Relaxed structures from a DFT study of CH2C(CH)CH2 adsorbed on Ru/Si-terminated CsCl-type RuSi(110)

They can include metastable forms and reference structures, such as a clean host or a free molecule. Learned potentials proposed many of the starting structures, and made any amorphous part.

A slab (C4H5Ru32Si32), relaxed in rev-vdW-DF2 with the first 32 atoms held:
73
Lattice="10.1525 0 0 -3.3842 9.5719 0 0 0 22.5" pbc="T T F"
Ru 0.846 1.196 6
Si 3.384 1.196 6
Ru 5.922 1.196 6
Si 8.46 1.196 6
Si 0 3.59 6
Ru 2.538 3.59 6
Si 5.076 3.59 6
Ru 7.614 3.59 6
Ru -0.846 5.982 6
Si 1.692 5.982 6
Ru 4.23 5.982 6
Si 6.768 5.982 6
Si -1.692 8.375 6
Ru 0.846 8.375 6
Si 3.384 8.375 6
Ru 5.922 8.375 6
Si 0 0 8.072
Ru 2.538 0 8.072
Si 5.076 0 8.072
Ru 7.614 0 8.072
Ru -0.846 2.393 8.072
Si 1.692 2.393 8.072
Ru 4.23 2.393 8.072
Si 6.768 2.393 8.072
Si -1.692 4.786 8.072
Ru 0.846 4.786 8.072
Si 3.384 4.786 8.072
Ru 5.922 4.786 8.072
Ru -2.538 7.179 8.072
Si 0 7.179 8.072
Ru 2.538 7.179 8.072
Si 5.076 7.179 8.072
Ru 0.844 1.204 10.074
Ru 5.947 1.225 10.064
Ru 2.54 3.605 10.085
Ru 4.223 5.997 10.069
Ru 0.854 8.394 10.053
Ru 5.91 8.396 10.07
Si 3.397 1.177 10.154
Si 8.463 1.195 10.188
Si 0.007 3.571 10.194
Si 5.072 3.577 10.151
Ru 7.658 3.611 10.164
Ru -0.774 5.957 10.243
Si 1.695 5.979 10.211
Si 6.723 6 10.161
Si -1.689 8.365 10.16
Si 3.374 8.382 10.156
Ru 7.569 0.003 12.113
Ru 4.245 2.349 12.101
Ru 5.825 4.758 12.106
Ru 2.522 7.206 12.099
Ru 7.524 7.244 12.099
Ru -0.839 9.543 12.092
Ru -0.725 2.306 12.168
Si 1.773 2.296 12.208
Si 6.754 2.364 12.239
Si 8.188 4.911 12.232
Ru 1.028 4.639 12.286
Si 3.418 4.751 12.254
Si 5.033 7.164 12.281
Si 1.65 9.524 12.301
Si 6.734 9.571 12.272
Si -0.003 7.226 12.492
C -0.796 4.256 13.503
H -0.911 3.225 13.983
C 0.11 5.136 14.216
C -0.199 6.597 14.348
C 1.37 4.577 14.547
H 1.441 3.514 14.788
H -1.196 6.778 14.775
H 2.135 5.213 14.997
H 0.552 7.12 14.96

A slab (C4H5Ru32Si32), relaxed in rev-vdW-DF2 with the first 32 atoms held:
73
Lattice="10.1525 0 0 -3.3842 9.5719 0 0 0 22.5" pbc="T T F"
Ru 0.846 1.196 6
Si 3.384 1.196 6
Ru 5.922 1.196 6
Si 8.46 1.196 6
Si 0 3.59 6
Ru 2.538 3.59 6
Si 5.076 3.59 6
Ru 7.614 3.59 6
Ru -0.846 5.982 6
Si 1.692 5.982 6
Ru 4.23 5.982 6
Si 6.768 5.982 6
Si -1.692 8.375 6
Ru 0.846 8.375 6
Si 3.384 8.375 6
Ru 5.922 8.375 6
Si 0 0 8.072
Ru 2.538 0 8.072
Si 5.076 0 8.072
Ru 7.614 0 8.072
Ru -0.846 2.393 8.072
Si 1.692 2.393 8.072
Ru 4.23 2.393 8.072
Si 6.768 2.393 8.072
Si -1.692 4.786 8.072
Ru 0.846 4.786 8.072
Si 3.384 4.786 8.072
Ru 5.922 4.786 8.072
Ru -2.538 7.179 8.072
Si 0 7.179 8.072
Ru 2.538 7.179 8.072
Si 5.076 7.179 8.072
Ru 0.841 1.204 10.085
Ru 5.932 1.207 10.069
Ru 2.498 3.611 10.138
Ru 7.627 3.604 10.08
Ru 4.216 5.988 10.091
Ru 0.875 8.372 10.107
Ru 5.909 8.386 10.064
Si 3.398 1.189 10.164
Si 8.463 1.205 10.161
Si 0 3.58 10.201
Si 5.095 3.582 10.176
Ru -0.765 5.961 10.193
Si 6.76 5.988 10.159
Si -1.69 8.388 10.175
Si 3.398 8.402 10.168
Si 1.692 5.986 10.255
Ru 2.532 0.044 12.116
Ru 7.616 0.028 12.104
Ru 4.246 2.355 12.111
Ru 9.283 2.38 12.127
Ru 5.947 4.786 12.115
Ru 7.545 7.202 12.084
Si 3.482 4.741 12.152
Si 8.459 4.749 12.173
Ru 2.587 7.159 12.193
Si 1.683 2.386 12.261
Si 6.742 2.388 12.28
Si 5.069 7.186 12.278
Si 1.685 9.527 12.281
Si 6.765 9.564 12.264
Ru 0.949 4.763 12.392
Si -0.098 7.327 12.452
C 0.021 6.146 13.902
C 1.338 5.763 14.348
C 2.429 6.746 14.34
H -0.842 5.737 14.441
C 1.485 4.36 14.574
H 3.362 6.356 14.764
H 2.144 7.685 14.828
H 0.626 3.792 14.939
H 2.465 3.961 14.852

A slab (C4H5Ru32Si32), relaxed in rev-vdW-DF2 with the first 32 atoms held:
73
Lattice="10.1525 0 0 -3.3842 9.5719 0 0 0 22.5" pbc="T T F"
Ru 0.846 1.196 6
Si 3.384 1.196 6
Ru 5.922 1.196 6
Si 8.46 1.196 6
Si 0 3.59 6
Ru 2.538 3.59 6
Si 5.076 3.59 6
Ru 7.614 3.59 6
Ru -0.846 5.982 6
Si 1.692 5.982 6
Ru 4.23 5.982 6
Si 6.768 5.982 6
Si -1.692 8.375 6
Ru 0.846 8.375 6
Si 3.384 8.375 6
Ru 5.922 8.375 6
Si 0 0 8.072
Ru 2.538 0 8.072
Si 5.076 0 8.072
Ru 7.614 0 8.072
Ru -0.846 2.393 8.072
Si 1.692 2.393 8.072
Ru 4.23 2.393 8.072
Si 6.768 2.393 8.072
Si -1.692 4.786 8.072
Ru 0.846 4.786 8.072
Si 3.384 4.786 8.072
Ru 5.922 4.786 8.072
Ru -2.538 7.179 8.072
Si 0 7.179 8.072
Ru 2.538 7.179 8.072
Si 5.076 7.179 8.072
Ru 0.838 1.178 10.053
Ru 5.935 1.175 10.07
Ru 7.622 3.575 10.069
Ru -0.847 5.967 10.086
Ru 5.897 8.347 10.065
Ru 0.848 8.368 10.074
Si 3.381 1.206 10.159
Si 8.47 1.189 10.156
Si -0.003 3.593 10.211
Ru 2.466 3.615 10.244
Si 5.122 3.571 10.161
Si 1.685 6 10.194
Ru 4.187 5.96 10.164
Si 6.773 5.995 10.151
Si -1.705 8.394 10.154
Si 3.381 8.377 10.188
Ru 2.532 0.027 12.092
Ru 4.321 2.328 12.099
Ru -0.831 2.365 12.099
Ru 6.019 4.814 12.106
Ru -2.553 7.222 12.102
Ru 4.274 9.569 12.113
Si 3.657 4.662 12.232
Si 5.092 7.208 12.239
Si -0.081 7.275 12.209
Ru 2.417 7.264 12.167
Si 0.041 0.046 12.301
Si 5.11 0 12.272
Si 6.811 2.408 12.281
Si 8.426 4.821 12.254
Ru 0.662 4.931 12.287
Si 1.695 2.346 12.487
C 2.487 5.314 13.506
H 2.597 6.345 13.985
C 1.584 4.429 14.216
C 1.896 2.969 14.344
C 0.321 4.981 14.548
H 2.895 2.787 14.768
H 0.242 6.042 14.795
H 1.149 2.443 14.957
H -0.44 4.338 14.995
